Relaxed crystal structures

Na4Zn3Se5 (Pnma), relaxed in r2SCAN:
{"group": "Pnma", "cell": {"a": 13.672, "b": 4.084, "c": 19.407}, "sites": [["Na", "4c", 0.0098, 0.25, 0.2341], ["Na", "4c", 0.2357, 0.25, 0.3352], ["Na", "4c", 0.3936, 0.25, 0.4535], ["Na", "4c", 0.4883, 0.25, 0.9175], ["Zn", "4c", 0.174, 0.25, 0.7192], ["Zn", "4c", 0.2926, 0.25, 0.0425], ["Zn", "4c", 0.4197, 0.25, 0.6341], ["Se", "4c", 0.1023, 0.25, 0.8408], ["Se", "4c", 0.1139, 0.25, 0.0651], ["Se", "4c", 0.1581, 0.25, 0.4773], ["Se", "4c", 0.3463, 0.25, 0.7488], ["Se", "4c", 0.3804, 0.25, 0.1544]]}

Na4Zn3S5 (Pnma), relaxed in r2SCAN:
{"group": "Pnma", "cell": {"a": 13.093, "b": 3.891, "c": 18.576}, "sites": [["Na", "4c", 0.0115, 0.25, 0.2372], ["Na", "4c", 0.2362, 0.25, 0.3357], ["Na", "4c", 0.3955, 0.25, 0.4524], ["Na", "4c", 0.4879, 0.25, 0.9181], ["Zn", "4c", 0.1733, 0.25, 0.7179], ["Zn", "4c", 0.2922, 0.25, 0.0421], ["Zn", "4c", 0.4185, 0.25, 0.6333], ["S", "4c", 0.0996, 0.25, 0.8385], ["S", "4c", 0.1146, 0.25, 0.0649], ["S", "4c", 0.1586, 0.25, 0.4777], ["S", "4c", 0.3439, 0.25, 0.7468], ["S", "4c", 0.3802, 0.25, 0.1533]]}

K2Li2Zn3S5 (I-4), relaxed in r2SCAN:
{"group": "I-4", "cell": {"a": 8.83, "c": 13.454}, "sites": [["K", "8g", 0.371, 0.1928, 0.0007], ["Li", "8g", 0.2026, 0.1022, 0.252], ["Zn", "8g", 0.8994, 0.1878, 0.2458], ["Zn", "2c", 0, 0.5, 0.25], ["Zn", "2d", 0, 0.5, 0.75], ["S", "4e", 0, 0, 0.3504], ["S", "8g", 0.1018, 0.3064, 0.1528], ["S", "8g", 0.3013, 0.9036, 0.1493]]}

Li4Zn3S5 (I-4m2), relaxed in r2SCAN:
{"group": "I-4m2", "cell": {"a": 3.898, "c": 27.418}, "sites": [["Zn", "2a", 0, 0, 0], ["Zn", "4e", 0, 0, 0.4049], ["Li", "4e", 0, 0, 0.1941], ["Li", "4e", 0, 0, 0.2996], ["S", "4f", 0, 0.5, 0.0477], ["S", "4f", 0, 0.5, 0.8548], ["S", "2c", 0, 0.5, 0.25]]}

Li4Zn3S5 (P-4m2), relaxed in r2SCAN:
{"group": "P-4m2", "cell": {"a": 3.902, "c": 27.316}, "sites": [["Zn", "2g", 0, 0.5, 0.0479], ["Zn", "2g", 0, 0.5, 0.8564], ["Zn", "2g", 0, 0.5, 0.2389], ["Li", "2g", 0, 0.5, 0.6613], ["Li", "2g", 0, 0.5, 0.3442], ["Li", "2g", 0, 0.5, 0.4477], ["Li", "2g", 0, 0.5, 0.5533], ["S", "1a", 0, 0, 0], ["S", "2f", 0.5, 0.5, 0.0957], ["S", "2e", 0, 0, 0.1914], ["S", "2f", 0.5, 0.5, 0.2893], ["S", "2e", 0, 0, 0.3943], ["S", "1c", 0.5, 0.5, 0.5]]}

Li4MgZn2S5 (P-4m2), relaxed in r2SCAN:
{"group": "P-4m2", "cell": {"a": 3.93, "c": 27.755}, "sites": [["Zn", "2g", 0, 0.5, 0.0467], ["Zn", "2g", 0, 0.5, 0.86], ["Mg", "2g", 0, 0.5, 0.2389], ["Li", "2g", 0, 0.5, 0.6583], ["Li", "2g", 0, 0.5, 0.3472], ["Li", "2g", 0, 0.5, 0.4488], ["Li", "2g", 0, 0.5, 0.5524], ["S", "1a", 0, 0, 0], ["S", "2f", 0.5, 0.5, 0.0933], ["S", "2e", 0, 0, 0.1869], ["S", "2f", 0.5, 0.5, 0.2933], ["S", "2e", 0, 0, 0.3964], ["S", "1c", 0.5, 0.5, 0.5]]}

Li8Mg3Zn3S10 (Pmm2), relaxed in r2SCAN:
{"group": "Pmm2", "cell": {"a": 3.948, "b": 3.948, "c": 27.952}, "sites": [["Mg", "1b", 0, 0.5, 0.0537], ["Mg", "1c", 0.5, 0, 0.341], ["Mg", "1c", 0.5, 0, 0.5363], ["Zn", "1c", 0.5, 0, 0.1513], ["Zn", "1b", 0, 0.5, 0.2434], ["Zn", "1b", 0, 0.5, 0.4387], ["Li", "1b", 0, 0.5, 0.638], ["Li", "1c", 0.5, 0, 0.6436], ["Li", "1b", 0, 0.5, 0.7431], ["Li", "1c", 0.5, 0, 0.7443], ["Li", "1b", 0, 0.5, 0.8457], ["Li", "1c", 0.5, 0, 0.8469], ["Li", "1b", 0, 0.5, 0.9464], ["Li", "1c", 0.5, 0, 0.952], ["S", "1a", 0, 0, -0.0001], ["S", "1d", 0.5, 0.5, 0.105], ["S", "1a", 0, 0, 0.1973], ["S", "1d", 0.5, 0.5, 0.2897], ["S", "1a", 0, 0, 0.3923], ["S", "1d", 0.5, 0.5, 0.4851], ["S", "1a", 0, 0, 0.5901], ["S", "1d", 0.5, 0.5, 0.6923], ["S", "1a", 0, 0, 0.795], ["S", "1d", 0.5, 0.5, 0.8977]]}

Na2Li2Zn3S5 (R3m), relaxed in r2SCAN:
{"group": "R3m", "cell": {"a": 3.909, "c": 50.054}, "sites": [["Na", "3a", 0, 0, 0], ["Na", "3a", 0, 0, 0.8645], ["Li", "3a", 0, 0, 0.4868], ["Li", "3a", 0, 0, 0.6215], ["Zn", "3a", 0, 0, 0.3882], ["Zn", "3a", 0, 0, 0.1174], ["Zn", "3a", 0, 0, 0.2535], ["S", "3a", 0, 0, 0.7062], ["S", "3a", 0, 0, 0.4354], ["S", "3a", 0, 0, 0.1638], ["S", "3a", 0, 0, 0.57], ["S", "3a", 0, 0, 0.2995]]}

Li12Mg5Zn4S15 (Imm2), relaxed in r2SCAN:
{"group": "Imm2", "cell": {"a": 3.957, "b": 3.956, "c": 83.896}, "sites": [["Mg", "2b", 0, 0.5, 0.0179], ["Mg", "2b", 0, 0.5, 0.6134], ["Mg", "2b", 0, 0.5, 0.1476], ["Mg", "2b", 0, 0.5, 0.7431], ["Mg", "2b", 0, 0.5, 0.2773], ["Zn", "2b", 0, 0.5, 0.5503], ["Zn", "2b", 0, 0.5, 0.0809], ["Zn", "2b", 0, 0.5, 0.68], ["Zn", "2b", 0, 0.5, 0.2107], ["Li", "2b", 0, 0.5, 0.8112], ["Li", "2b", 0, 0.5, 0.3131], ["Li", "2b", 0, 0.5, 0.8462], ["Li", "2b", 0, 0.5, 0.3465], ["Li", "2b", 0, 0.5, 0.8805], ["Li", "2b", 0, 0.5, 0.3806], ["Li", "2b", 0, 0.5, 0.9147], ["Li", "2b", 0, 0.5, 0.4147], ["Li", "2b", 0, 0.5, 0.9487], ["Li", "2b", 0, 0.5, 0.4491], ["Li", "2b", 0, 0.5, 0.9821], ["Li", "2b", 0, 0.5, 0.4841], ["S", "2a", 0, 0, 0], ["S", "2a", 0, 0, 0.5349], ["S", "2a", 0, 0, 0.0656], ["S", "2a", 0, 0, 0.5963], ["S", "2a", 0, 0, 0.1305], ["S", "2a", 0, 0, 0.6647], ["S", "2a", 0, 0, 0.1953], ["S", "2a", 0, 0, 0.726], ["S", "2a", 0, 0, 0.2602], ["S", "2a", 0, 0, 0.7952], ["S", "2a", 0, 0, 0.3293], ["S", "2a", 0, 0, 0.8634], ["S", "2a", 0, 0, 0.3976], ["S", "2a", 0, 0, 0.9318], ["S", "2a", 0, 0, 0.466]]}

Li4Zn3S5 (I-4m2), relaxed in r2SCAN:
{"group": "I-4m2", "cell": {"a": 3.905, "c": 81.82}, "sites": [["Zn", "2a", 0, 0, 0], ["Zn", "4e", 0, 0, 0.5319], ["Zn", "4e", 0, 0, 0.0639], ["Zn", "4e", 0, 0, 0.5958], ["Zn", "4e", 0, 0, 0.1276], ["Li", "4e", 0, 0, 0.6609], ["Li", "4e", 0, 0, 0.1627], ["Li", "4e", 0, 0, 0.1973], ["Li", "4e", 0, 0, 0.697], ["Li", "4e", 0, 0, 0.2324], ["Li", "4e", 0, 0, 0.7323], ["S", "4f", 0, 0.5, 0.016], ["S", "4f", 0, 0.5, 0.9521], ["S", "4f", 0, 0.5, 0.0798], ["S", "4f", 0, 0.5, 0.8882], ["S", "4f", 0, 0.5, 0.1444], ["S", "4f", 0, 0.5, 0.8205], ["S", "4f", 0, 0.5, 0.2147], ["S", "2d", 0, 0.5, 0.75]]}

Li4Zn3S5 (R3m), relaxed in r2SCAN:
{"group": "R3m", "cell": {"a": 3.863, "c": 47.332}, "sites": [["Li", "3a", 0, 0, 0], ["Li", "3a", 0, 0, 0.8666], ["Li", "3a", 0, 0, 0.494], ["Li", "3a", 0, 0, 0.6267], ["Zn", "3a", 0, 0, 0.3894], ["Zn", "3a", 0, 0, 0.123], ["Zn", "3a", 0, 0, 0.257], ["S", "3a", 0, 0, 0.7071], ["S", "3a", 0, 0, 0.4402], ["S", "3a", 0, 0, 0.1728], ["S", "3a", 0, 0, 0.5729], ["S", "3a", 0, 0, 0.3064]]}

Li4Zn3S5 (R3m), relaxed in r2SCAN:
{"group": "R3m", "cell": {"a": 3.888, "c": 49.069}, "sites": [["Li", "3a", 0, 0, 0.1495], ["Li", "3a", 0, 0, 0.9513], ["Li", "3a", 0, 0, 0.4469], ["Li", "3a", 0, 0, 0.2486], ["Zn", "3a", 0, 0, 0.3461], ["Zn", "3a", 0, 0, 0.7446], ["Zn", "3a", 0, 0, 0.5467], ["S", "3a", 0, 0, 0.0003], ["S", "3a", 0, 0, 0.3966], ["S", "3a", 0, 0, 0.7935], ["S", "3a", 0, 0, 0.1984], ["S", "3a", 0, 0, 0.5954]]}
